Relaxed structures from a DFT study of CH3NC(CH3)NCH2 adsorbed on Ru(0001)

They can include metastable forms and reference structures, such as a clean host or a free molecule. Learned potentials proposed many of the starting structures, and made any amorphous part.

A slab (C4H8N2Ru64), relaxed in rev-vdW-DF2 with the first 32 atoms held:
78
Lattice="10.8425 0 0 -5.4212 9.3898 0 0 0 25" pbc="T T F"
Ru 0 1.565 6
Ru 2.711 1.565 6
Ru 5.421 1.565 6
Ru 8.132 1.565 6
Ru -1.355 3.912 6
Ru 1.355 3.912 6
Ru 4.066 3.912 6
Ru 6.777 3.912 6
Ru -2.711 6.26 6
Ru 0 6.26 6
Ru 2.711 6.26 6
Ru 5.421 6.26 6
Ru -4.066 8.607 6
Ru -1.355 8.607 6
Ru 1.355 8.607 6
Ru 4.066 8.607 6
Ru 1.355 0.783 8.138
Ru 4.066 0.783 8.138
Ru 6.777 0.783 8.138
Ru 9.487 0.783 8.138
Ru 0 3.13 8.138
Ru 2.711 3.13 8.138
Ru 5.421 3.13 8.138
Ru 8.132 3.13 8.138
Ru -1.355 5.477 8.138
Ru 1.355 5.477 8.138
Ru 4.066 5.477 8.138
Ru 6.777 5.477 8.138
Ru -2.711 7.825 8.138
Ru 0 7.825 8.138
Ru 2.711 7.825 8.138
Ru 5.421 7.825 8.138
Ru -2.694 6.25 10.246
Ru 0.007 1.556 10.268
Ru 2.716 1.559 10.275
Ru 5.422 1.565 10.273
Ru 8.137 1.56 10.275
Ru -1.35 3.908 10.258
Ru 1.359 3.91 10.264
Ru 4.074 3.911 10.275
Ru 6.776 3.903 10.264
Ru 0.006 6.258 10.258
Ru 2.722 6.258 10.268
Ru 5.425 6.254 10.27
Ru -4.059 8.607 10.27
Ru -1.347 8.612 10.264
Ru 1.362 8.605 10.275
Ru 4.06 8.611 10.262
Ru 1.366 0.816 12.332
Ru 4.066 0.782 12.334
Ru 6.774 0.784 12.335
Ru 9.475 0.808 12.324
Ru 0.005 3.123 12.329
Ru 2.703 3.135 12.338
Ru 5.422 3.13 12.334
Ru 8.129 3.099 12.324
Ru 1.364 5.476 12.329
Ru 4.042 5.452 12.332
Ru 6.783 5.508 12.348
Ru -2.733 7.803 12.346
Ru 0.026 7.843 12.324
Ru 2.683 7.822 12.324
Ru -1.336 5.466 12.386
Ru 5.4 7.839 12.388
N -3.283 6.592 14.038
C -2.052 5.881 14.369
N 5.616 7.729 14.486
H -2.236 4.935 14.905
H -1.33 6.512 14.913
C 6.665 7.106 14.962
H 4.487 9.385 15.086
H 3.647 7.827 15.203
C 4.62 8.324 15.361
C -3.9 6.931 16.427
H 4.889 8.265 16.424
H -3.025 6.292 16.578
H 6.082 6.473 16.937
H -3.704 7.904 16.903

A slab (C4H8N2Ru64), relaxed in rev-vdW-DF2 with the first 32 atoms held:
78
Lattice="10.8425 0 0 -5.4212 9.3898 0 0 0 25" pbc="T T F"
Ru 0 1.565 6
Ru 2.711 1.565 6
Ru 5.421 1.565 6
Ru 8.132 1.565 6
Ru -1.355 3.912 6
Ru 1.355 3.912 6
Ru 4.066 3.912 6
Ru 6.777 3.912 6
Ru -2.711 6.26 6
Ru 0 6.26 6
Ru 2.711 6.26 6
Ru 5.421 6.26 6
Ru -4.066 8.607 6
Ru -1.355 8.607 6
Ru 1.355 8.607 6
Ru 4.066 8.607 6
Ru 1.355 0.783 8.138
Ru 4.066 0.783 8.138
Ru 6.777 0.783 8.138
Ru 9.487 0.783 8.138
Ru 0 3.13 8.138
Ru 2.711 3.13 8.138
Ru 5.421 3.13 8.138
Ru 8.132 3.13 8.138
Ru -1.355 5.477 8.138
Ru 1.355 5.477 8.138
Ru 4.066 5.477 8.138
Ru 6.777 5.477 8.138
Ru -2.711 7.825 8.138
Ru 0 7.825 8.138
Ru 2.711 7.825 8.138
Ru 5.421 7.825 8.138
Ru 0.01 1.559 10.277
Ru 2.716 1.559 10.26
Ru 5.434 1.561 10.258
Ru 8.137 1.559 10.272
Ru -1.346 3.889 10.259
Ru 1.362 3.91 10.267
Ru 4.071 3.905 10.255
Ru 6.787 3.91 10.27
Ru -2.71 6.26 10.254
Ru 0.013 6.259 10.271
Ru 2.713 6.256 10.268
Ru 5.432 6.256 10.264
Ru -4.052 8.594 10.271
Ru -1.352 8.605 10.258
Ru 1.367 8.603 10.265
Ru 4.074 8.598 10.276
Ru 1.342 0.774 12.323
Ru 6.807 0.789 12.323
Ru 9.496 0.774 12.336
Ru 0.012 3.115 12.324
Ru 8.123 3.102 12.327
Ru 2.689 3.151 12.315
Ru 5.443 3.15 12.307
Ru 1.385 5.467 12.327
Ru 4.063 5.472 12.326
Ru 6.751 5.452 12.327
Ru 2.712 7.813 12.331
Ru 5.419 7.818 12.332
Ru 4.085 0.829 12.39
Ru -1.359 5.425 12.35
Ru -2.705 7.8 12.449
Ru 0.013 7.827 12.368
N -1.309 7.84 14.078
C -2.001 6.62 14.187
H -1.306 5.7 14.277
N 4.108 0.697 14.49
H 4.25 2.758 14.815
H -2.789 6.533 14.945
C -1.416 8.881 14.983
C 4.093 1.84 15.397
H 3.121 1.922 15.912
H 4.897 1.764 16.149
C -1.618 8.573 16.434
H -1.401 7.52 16.645
H -2.659 8.785 16.73
H -0.968 9.201 17.059

A slab (C4H8N2Ru64), relaxed in rev-vdW-DF2 with the first 32 atoms held:
78
Lattice="10.8425 0 0 -5.4212 9.3898 0 0 0 25" pbc="T T F"
Ru 0 1.565 6
Ru 2.711 1.565 6
Ru 5.421 1.565 6
Ru 8.132 1.565 6
Ru -1.355 3.912 6
Ru 1.355 3.912 6
Ru 4.066 3.912 6
Ru 6.777 3.912 6
Ru -2.711 6.26 6
Ru 0 6.26 6
Ru 2.711 6.26 6
Ru 5.421 6.26 6
Ru -4.066 8.607 6
Ru -1.355 8.607 6
Ru 1.355 8.607 6
Ru 4.066 8.607 6
Ru 1.355 0.783 8.138
Ru 4.066 0.783 8.138
Ru 6.777 0.783 8.138
Ru 9.487 0.783 8.138
Ru 0 3.13 8.138
Ru 2.711 3.13 8.138
Ru 5.421 3.13 8.138
Ru 8.132 3.13 8.138
Ru -1.355 5.477 8.138
Ru 1.355 5.477 8.138
Ru 4.066 5.477 8.138
Ru 6.777 5.477 8.138
Ru -2.711 7.825 8.138
Ru 0 7.825 8.138
Ru 2.711 7.825 8.138
Ru 5.421 7.825 8.138
Ru -2.697 6.236 10.24
Ru 0.023 1.556 10.284
Ru 2.701 1.565 10.277
Ru 5.426 1.573 10.277
Ru 8.127 1.565 10.275
Ru -1.352 3.907 10.264
Ru 1.361 3.909 10.267
Ru 4.069 3.909 10.277
Ru 6.779 3.916 10.276
Ru 5.412 6.244 10.28
Ru 0.001 6.256 10.256
Ru 2.716 6.257 10.27
Ru -4.053 8.613 10.253
Ru -1.335 8.623 10.254
Ru 1.365 8.606 10.269
Ru 4.056 8.609 10.256
Ru 4.092 0.808 12.324
Ru 6.76 0.779 12.337
Ru 9.443 0.815 12.317
Ru 0.011 3.135 12.332
Ru 2.701 3.125 12.343
Ru 8.129 3.104 12.328
Ru 5.431 3.15 12.337
Ru 1.351 5.478 12.331
Ru 4.032 5.461 12.339
Ru -2.663 7.837 12.332
Ru 0.036 7.842 12.317
Ru 2.695 7.824 12.325
Ru 5.395 7.85 12.324
Ru 1.311 0.723 12.433
Ru -1.336 5.448 12.397
Ru 6.749 5.529 12.387
N -3.245 6.655 14.035
N -4.611 8.665 14.061
C -2.076 5.872 14.383
C -3.369 8.015 14.363
H 9.919 0.159 14.867
H -2.376 4.938 14.877
H -1.321 6.409 14.972
C 5.418 9.062 15.225
H -1.469 8.368 15.354
H 2.794 0.31 15.45
C -2.533 8.606 15.472
H 5.136 8.169 15.81
H 0.536 0.382 15.872
H -2.866 8.236 16.457

A slab (C4H8N2Ru64), relaxed in rev-vdW-DF2 with the first 32 atoms held:
78
Lattice="10.8425 0 0 -5.4212 9.3898 0 0 0 25" pbc="T T F"
Ru 0 1.565 6
Ru 2.711 1.565 6
Ru 5.421 1.565 6
Ru 8.132 1.565 6
Ru -1.355 3.912 6
Ru 1.355 3.912 6
Ru 4.066 3.912 6
Ru 6.777 3.912 6
Ru -2.711 6.26 6
Ru 0 6.26 6
Ru 2.711 6.26 6
Ru 5.421 6.26 6
Ru -4.066 8.607 6
Ru -1.355 8.607 6
Ru 1.355 8.607 6
Ru 4.066 8.607 6
Ru 1.355 0.783 8.138
Ru 4.066 0.783 8.138
Ru 6.777 0.783 8.138
Ru 9.487 0.783 8.138
Ru 0 3.13 8.138
Ru 2.711 3.13 8.138
Ru 5.421 3.13 8.138
Ru 8.132 3.13 8.138
Ru -1.355 5.477 8.138
Ru 1.355 5.477 8.138
Ru 4.066 5.477 8.138
Ru 6.777 5.477 8.138
Ru -2.711 7.825 8.138
Ru 0 7.825 8.138
Ru 2.711 7.825 8.138
Ru 5.421 7.825 8.138
Ru 4.063 8.598 10.247
Ru 0.007 1.564 10.27
Ru 2.728 1.568 10.263
Ru 5.427 1.565 10.275
Ru 8.136 1.569 10.263
Ru -1.346 3.907 10.274
Ru 1.363 3.905 10.269
Ru 4.076 3.906 10.273
Ru 6.788 3.91 10.273
Ru -2.704 6.26 10.275
Ru 0.009 6.257 10.264
Ru 2.715 6.257 10.257
Ru 5.432 6.251 10.264
Ru -4.057 8.602 10.268
Ru -1.352 8.605 10.268
Ru 1.364 8.601 10.256
Ru 4.1 0.781 12.323
Ru 6.759 0.797 12.323
Ru 9.513 0.764 12.348
Ru 5.433 3.134 12.337
Ru 8.138 3.13 12.333
Ru 0 3.16 12.332
Ru 2.732 3.155 12.324
Ru 4.073 5.447 12.323
Ru -1.345 5.482 12.338
Ru 1.353 5.469 12.331
Ru 6.783 5.477 12.331
Ru -2.68 7.803 12.33
Ru -0.004 7.824 12.329
Ru 5.423 7.853 12.348
Ru 1.385 0.796 12.388
Ru 2.701 7.812 12.385
N 4.646 8.936 14.036
C 3.418 8.22 14.367
N 1.179 0.664 14.485
H 3.609 7.279 14.911
H 2.689 8.848 14.906
C 0.118 0.062 14.96
H 3.175 0.823 15.099
H 2.242 2.329 15.194
C 2.187 1.239 15.361
H 1.993 1.047 16.425
C 5.252 9.293 16.426
H 4.273 8.828 16.577
H -0.162 0.878 16.934
H -4.828 8.658 16.903
